Relaxed surfaces of Tl3Hf3Os4Zr3 (I4mm)

Miller indices refer to the conventional cell with roughly a = 3.2 Å, c = 49.6 Å. A slab's termination, or an adsorbate's site, needn't be the most stable one. Unless it was free, the lattice is the bulk crystal's, which may come from another functional.

A (001) slab (3 Hf, 4 Os, 3 Tl and 3 Zr atoms), relaxed in RPBE with the first 7 atoms held:
13
Lattice="3.2393 0 0 0 3.2393 0 0 0 38.0593" pbc="T T F"
Tl 0 0 5.997
Zr 1.62 1.62 8.712
Os 0 0 10.346
Hf 1.62 1.62 12.035
Os 0 0 13.698
Zr 1.62 1.62 15.367
Tl 0 0 17.797
Hf 1.62 1.62 20.219
Os 0 0 21.849
Hf 1.62 1.62 23.542
Os 0 0 25.225
Zr 1.62 1.62 26.864
Tl 0 0 29.578

A (001) slab with H added as an adsorbate (1 H, 12 Hf, 16 Os, 12 Tl and 12 Zr atoms), relaxed in RPBE with the first 28 atoms held:
53
Lattice="6.4786 0 0 0 6.4786 0 0 0 38.0593" pbc="T T F"
Tl 0 0 6
Tl 3.239 0 6
Tl 0 3.239 6
Tl 3.239 3.239 6
Zr 1.62 1.62 8.701
Zr 4.859 1.62 8.701
Zr 1.62 4.859 8.701
Zr 4.859 4.859 8.701
Os 0 0 10.347
Os 3.239 0 10.347
Os 0 3.239 10.347
Os 3.239 3.239 10.347
Hf 1.62 1.62 12.016
Hf 4.859 1.62 12.016
Hf 1.62 4.859 12.016
Hf 4.859 4.859 12.016
Os 0 0 13.712
Os 3.239 0 13.712
Os 0 3.239 13.712
Os 3.239 3.239 13.712
Hf 1.62 1.62 15.336
Hf 4.859 1.62 15.336
Hf 1.62 4.859 15.336
Hf 4.859 4.859 15.336
Tl 0 0 17.763
Tl 3.239 0 17.763
Tl 0 3.239 17.763
Tl 3.239 3.239 17.763
Zr 1.612 1.62 20.185
Zr 4.851 1.62 20.184
Zr 1.612 4.859 20.184
Zr 4.851 4.859 20.183
Os 3.23 0 21.855
Os 6.47 0 21.855
Os 3.23 3.239 21.855
Os 6.47 3.239 21.855
Hf 1.609 1.62 23.511
Hf 4.85 1.62 23.514
Hf 1.609 4.859 23.514
Hf 4.849 4.859 23.513
Os 3.236 3.246 25.219
Os 6.461 3.246 25.219
Os 3.236 6.471 25.219
Os 6.461 6.472 25.219
Zr 1.61 1.62 26.809
Zr 4.849 1.62 26.844
Zr 1.609 4.859 26.844
Zr 4.848 4.859 26.851
H 1.619 1.62 28.832
Tl 3.248 3.256 29.735
Tl 6.454 3.255 29.724
Tl 3.248 6.462 29.735
Tl 6.454 6.463 29.724

A (001) slab with H added as an adsorbate (1 H, 12 Hf, 16 Os, 12 Tl and 12 Zr atoms), relaxed in RPBE with the first 28 atoms held:
53
Lattice="6.4786 0 0 0 6.4786 0 0 0 38.0593" pbc="T T F"
Tl 0 0 5.997
Tl 3.239 0 5.997
Tl 0 3.239 5.997
Tl 3.239 3.239 5.997
Zr 1.62 1.62 8.712
Zr 4.859 1.62 8.712
Zr 1.62 4.859 8.712
Zr 4.859 4.859 8.712
Os 0 0 10.346
Os 3.239 0 10.346
Os 0 3.239 10.346
Os 3.239 3.239 10.346
Hf 1.62 1.62 12.035
Hf 4.859 1.62 12.035
Hf 1.62 4.859 12.035
Hf 4.859 4.859 12.035
Os 0 0 13.698
Os 3.239 0 13.698
Os 0 3.239 13.698
Os 3.239 3.239 13.698
Zr 1.62 1.62 15.367
Zr 4.859 1.62 15.367
Zr 1.62 4.859 15.367
Zr 4.859 4.859 15.367
Tl 0 0 17.797
Tl 3.239 0 17.797
Tl 0 3.239 17.797
Tl 3.239 3.239 17.797
Hf 1.61 1.62 20.225
Hf 4.849 1.62 20.225
Hf 1.611 4.859 20.222
Hf 4.849 4.859 20.222
Os 3.228 0.001 21.847
Os 6.468 0.002 21.849
Os 3.228 3.238 21.847
Os 6.468 3.237 21.849
Hf 1.603 4.859 23.538
Hf 4.852 4.859 23.538
Hf 1.603 1.62 23.553
Hf 4.853 1.62 23.553
Os 3.228 0 25.201
Os 3.228 3.24 25.201
Os 6.467 3.247 25.231
Os 6.467 6.471 25.231
Zr 1.622 4.859 26.837
Zr 4.832 4.859 26.837
Zr 1.685 1.62 26.908
Zr 4.773 1.62 26.908
H 3.229 1.62 28.216
Tl 6.464 3.243 29.148
Tl 6.464 6.475 29.148
Tl 3.219 3.247 30.192
Tl 3.219 6.471 30.192

A (001) slab (12 Hf, 16 Os, 12 Tl and 12 Zr atoms), relaxed in RPBE with the first 28 atoms held:
52
Lattice="6.4786 0 0 0 6.4786 0 0 0 38.0593" pbc="T T F"
Tl 0 0 5.997
Tl 3.239 0 5.997
Tl 0 3.239 5.997
Tl 3.239 3.239 5.997
Zr 1.62 1.62 8.712
Zr 4.859 1.62 8.712
Zr 1.62 4.859 8.712
Zr 4.859 4.859 8.712
Os 0 0 10.346
Os 3.239 0 10.346
Os 0 3.239 10.346
Os 3.239 3.239 10.346
Hf 1.62 1.62 12.035
Hf 4.859 1.62 12.035
Hf 1.62 4.859 12.035
Hf 4.859 4.859 12.035
Os 0 0 13.698
Os 3.239 0 13.698
Os 0 3.239 13.698
Os 3.239 3.239 13.698
Zr 1.62 1.62 15.367
Zr 4.859 1.62 15.367
Zr 1.62 4.859 15.367
Zr 4.859 4.859 15.367
Tl 0 0 17.797
Tl 3.239 0 17.797
Tl 0 3.239 17.797
Tl 3.239 3.239 17.797
Hf 1.62 1.62 20.222
Hf 4.861 1.62 20.222
Hf 1.622 4.859 20.221
Hf 4.859 4.859 20.221
Os 0.002 0 21.849
Os 3.241 0 21.846
Os 0.002 3.239 21.849
Os 3.241 3.24 21.846
Hf 1.618 1.62 23.542
Hf 4.864 1.62 23.541
Hf 1.616 4.859 23.542
Hf 4.865 4.859 23.542
Os 3.24 0.002 25.205
Os 0.001 3.241 25.231
Os 3.24 3.238 25.205
Os 0.001 6.477 25.231
Zr 1.654 1.62 26.862
Zr 4.825 1.62 26.862
Zr 1.653 4.859 26.863
Zr 4.826 4.859 26.862
Tl 0 3.241 29.157
Tl 0 6.477 29.157
Tl 3.239 0.002 30.009
Tl 3.239 3.238 30.009
